Relaxed structures from a DFT study of the aqueous equilibrium [In(H2O)6]³⁺ + C7H5N2⁻ ⇌ [In(C7H6N2)(OH)(H2O)4]²⁺ + H2O; ligand, in any protonation state: benzimidazole

They can include metastable forms and fragments. Learned potentials proposed many of the starting structures.

A dissolved species (7 C, 15 H, 1 In, 2 N and 5 O atoms, charge +2, singlet), relaxed in B3LYP-D4 in a continuum of water:
30
pbc="F F F"
In 0.19 0.347 -1.882
C -0.203 -0.114 1.301
C -0.608 1.169 1.692
C -0.876 1.37 3.043
C -0.748 0.328 3.988
C -0.347 -0.952 3.611
C -0.08 -1.149 2.254
N 0.329 -2.264 1.539
C 0.443 -1.921 0.247
N 0.134 -0.642 0.053
H -0.707 1.976 0.964
H -1.194 2.359 3.382
H -0.969 0.531 5.039
H -0.246 -1.763 4.334
H 0.749 -2.617 -0.532
O -1.972 0.992 -1.563
O -0.648 -1.579 -2.79
O 0.284 1.362 -3.661
O 2.228 -0.644 -2.208
O 1.123 2.198 -0.955
H 0.514 -3.193 1.915
H -2.209 1.79 -2.065
H -2.267 1.155 -0.651
H -0.153 -1.899 -3.563
H -1.571 -1.497 -3.085
H -0.099 0.817 -4.365
H 2.826 -0.642 -1.441
H 2.732 -0.244 -2.937
H 1.745 2.651 -1.549
H 1.6 2.072 -0.116

A dissolved species (7 C, 17 H, 1 In, 2 N and 6 O atoms, charge +2, singlet), relaxed in B3LYP-D4 in a continuum of water:
33
pbc="F F F"
In 0.736 1.53 -0.418
C -0.328 -2.488 1.049
C -1.192 -3.584 1.129
C -2.386 -3.49 0.419
C -2.702 -2.342 -0.342
C -1.836 -1.253 -0.421
C -0.631 -1.336 0.29
N 0.437 -0.446 0.425
C 1.329 -1.033 1.219
N 0.914 -2.246 1.612
H -0.937 -4.465 1.72
H -3.094 -4.321 0.45
H -3.649 -2.309 -0.885
H -2.087 -0.374 -1.012
H 2.279 -0.596 1.517
O -1.562 2.094 -0.106
O 1.133 3.426 -1.086
O -0.435 0.993 -2.387
O 2.883 1.593 0.556
O 0.577 2.261 1.86
O 2.274 0.424 -1.862
H 1.437 -2.872 2.223
H -2.051 1.48 0.467
H -1.638 2.96 0.329
H 0.423 3.706 -1.683
H 0.015 1.312 -3.186
H -1.306 1.424 -2.386
H 3.601 1.785 -0.068
H 2.962 2.254 1.263
H -0.245 1.971 2.289
H 0.562 3.231 1.922
H 1.87 -0.306 -2.359
H 2.645 1.015 -2.538

A dissolved species (7 C, 13 H, 1 In, 2 N and 4 O atoms, charge +2, singlet), relaxed in B3LYP-D4 in a continuum of water:
27
pbc="F F F"
In -0.556 -1.962 -0.581
C -0.534 2.335 0.188
C 0.153 3.514 0.488
C 1.529 3.401 0.675
C 2.192 2.158 0.57
C 1.503 0.985 0.271
C 0.121 1.09 0.076
N -0.847 0.131 -0.23
C -2.017 0.762 -0.296
N -1.875 2.073 -0.054
H -0.366 4.469 0.571
H 2.111 4.295 0.912
H 3.272 2.116 0.727
H 2.012 0.023 0.196
H -2.973 0.29 -0.517
O 1.112 -2.588 0.708
O -1.428 -3.284 -1.84
O -1.89 -2.426 1.19
O 1.002 -1.541 -2.155
H -1.64 -1.989 2.024
H 1.906 -2.899 0.238
H -2.186 -3.703 -1.404
H 1.357 -2.335 -2.591
H -2.636 2.75 -0.052
H 1.775 -1.019 -1.879
H 0.888 -3.276 1.36
H -1.982 -3.371 1.402

A dissolved species (7 C, 15 H, 1 In, 2 N and 5 O atoms, charge +2, singlet), relaxed in B3LYP-D4 in a continuum of water:
30
pbc="F F F"
In -0.538 1.207 1.392
C 0.39 -1.117 -2.232
C 0.984 -2.215 -2.861
C 1.662 -3.112 -2.038
C 1.741 -2.919 -0.641
C 1.147 -1.824 -0.019
C 0.464 -0.914 -0.837
N -0.227 0.262 -0.541
C -0.691 0.737 -1.694
N -0.347 -0.051 -2.724
H 0.918 -2.356 -3.941
H 2.143 -3.986 -2.483
H 2.282 -3.648 -0.034
H 1.211 -1.674 1.059
H -1.277 1.647 -1.807
O -0.706 2.081 3.239
O -0.11 3.212 0.381
O 1.641 0.846 1.938
O -2.708 1.585 0.768
O -1.132 -0.833 2.218
H 2.263 0.687 1.208
H -1.741 -0.784 2.974
H -1.625 2.347 3.39
H 0.091 3.917 1.02
H -3.344 0.985 1.193
H -0.595 0.119 -3.697
H 0.625 3.217 -0.256
H -3.022 2.484 0.967
H 2.03 1.564 2.466
H -1.531 -1.462 1.592

A dissolved species with 12 outer waters (7 C, 39 H, 1 In, 2 N and 17 O atoms, charge +2, singlet), relaxed in B3LYP-D4 in a continuum of water:
66
pbc="F F F"
In 0.209 0.304 0.915
C 0.76 -2.323 -2.604
C 1.163 -3.537 -3.17
C 1.63 -4.512 -2.291
C 1.691 -4.282 -0.897
C 1.289 -3.071 -0.337
C 0.817 -2.084 -1.213
N 0.347 -0.794 -0.983
C 0.029 -0.29 -2.172
N 0.257 -1.161 -3.166
H 1.113 -3.707 -4.246
H 1.956 -5.476 -2.686
H 2.064 -5.074 -0.244
H 1.335 -2.895 0.737
H -0.368 0.71 -2.336
O 0.244 1.418 2.716
O 0.646 2.233 -0.161
O 2.35 -0.271 1.243
O -1.889 0.812 0.307
O -0.444 -1.485 2.062
H 2.919 -0.206 0.424
H -0.948 -1.175 2.86
H -0.331 0.991 3.378
H 0.372 2.981 0.419
H -2.575 0.109 0.424
H 0.085 -0.983 -4.18
H 1.597 2.403 -0.413
H -2.271 1.615 0.749
H 2.745 0.321 1.929
H -1.053 -2.084 1.543
O -0.392 3.795 1.882
H -0.132 2.941 2.356
H -0.01 4.528 2.386
O 4.133 3.405 1.637
H 3.651 2.804 2.259
H 3.879 4.302 1.899
O -3.937 -0.895 0.892
H -4.095 -0.373 1.717
H -4.734 -0.788 0.351
O 3.211 2.671 -0.778
H 3.393 3.349 -1.446
H 3.595 3.009 0.079
O -2.932 2.931 1.642
H -2.084 3.424 1.79
H -3.512 3.527 1.145
O -3.94 0.784 3.057
H -3.65 1.631 2.642
H -4.709 1.002 3.605
O -1.658 -0.273 4.127
H -1.785 -0.659 5.006
H -2.537 0.084 3.849
O 3.723 0.006 -1.024
H 4.671 -0.189 -0.974
H 3.658 0.991 -1.052
O -2.148 -2.97 0.649
H -1.835 -2.982 -0.269
H -2.877 -2.308 0.667
O -2.8 -1.422 -6.463
H -2.879 -2.335 -6.782
H -3.376 -1.385 -5.683
O -0.185 -0.769 -5.883
H -0.043 0.136 -6.2
H -1.125 -0.978 -6.105
O 2.82 1.585 3.178
H 1.813 1.57 3.154
H 3.086 1.362 4.082

A dissolved species with 12 outer waters (7 C, 41 H, 1 In, 2 N and 18 O atoms, charge +2, singlet), relaxed in B3LYP-D4 in a continuum of water:
69
pbc="F F F"
In -0.395 0.406 0.144
C -1.09 -3.902 0.783
C -1.755 -5.093 0.47
C -2.762 -5.014 -0.489
C -3.096 -3.789 -1.108
C -2.436 -2.604 -0.792
C -1.414 -2.674 0.165
N -0.569 -1.698 0.691
C 0.21 -2.31 1.579
N -0.064 -3.62 1.669
H -1.493 -6.034 0.957
H -3.308 -5.919 -0.767
H -3.897 -3.771 -1.852
H -2.694 -1.658 -1.266
H 0.983 -1.821 2.166
O -2.625 0.519 0.825
O 0.039 2.412 -0.261
O -1.757 0.47 -1.783
O 1.828 0.218 0.838
O -0.249 0.948 2.457
O 0.851 -0.444 -1.715
H 0.418 -4.291 2.298
H -2.792 0.672 1.782
H -3.17 1.171 0.33
H -0.704 2.87 -0.698
H -1.326 0.962 -2.521
H -2.593 0.96 -1.623
H 2.366 -0.459 0.371
H 2.386 1.035 0.904
H -1.101 0.991 2.943
H 0.141 1.851 2.511
H 0.331 -0.928 -2.406
H 1.239 0.366 -2.132
O 0.912 3.423 1.973
H 0.565 4.299 2.195
H 0.524 3.174 1.074
O -0.668 2.119 -3.715
H -0.711 2.017 -4.677
H 0.288 2.161 -3.474
O -3.814 2.164 -0.984
H -4.689 2.215 -1.396
H -3.274 2.909 -1.347
O 1.205 -5.481 3.354
H 1.135 -5.267 4.298
H 2.159 -5.572 3.196
O -1.911 3.815 -1.932
H -1.911 4.76 -2.144
H -1.513 3.356 -2.708
O 5.283 2.195 3.02
H 6.167 2.293 2.631
H 5.294 1.314 3.428
O 2.927 -1.851 -0.651
H 3.751 -1.676 -1.129
H 2.215 -1.474 -1.219
O -2.795 0.905 3.541
H -3.074 0.174 4.115
H -3.208 1.701 3.911
O 1.669 2.062 -2.36
H 2.59 2.358 -2.17
H 1.141 2.299 -1.547
O 4.131 2.94 -1.464
H 3.895 2.802 -0.513
H 4.875 2.342 -1.628
O -0.457 -2.017 -3.511
H -1.074 -1.533 -4.083
H -1.03 -2.587 -2.971
O 3.314 2.468 1.108
H 4.005 2.375 1.806
H 2.581 2.995 1.503
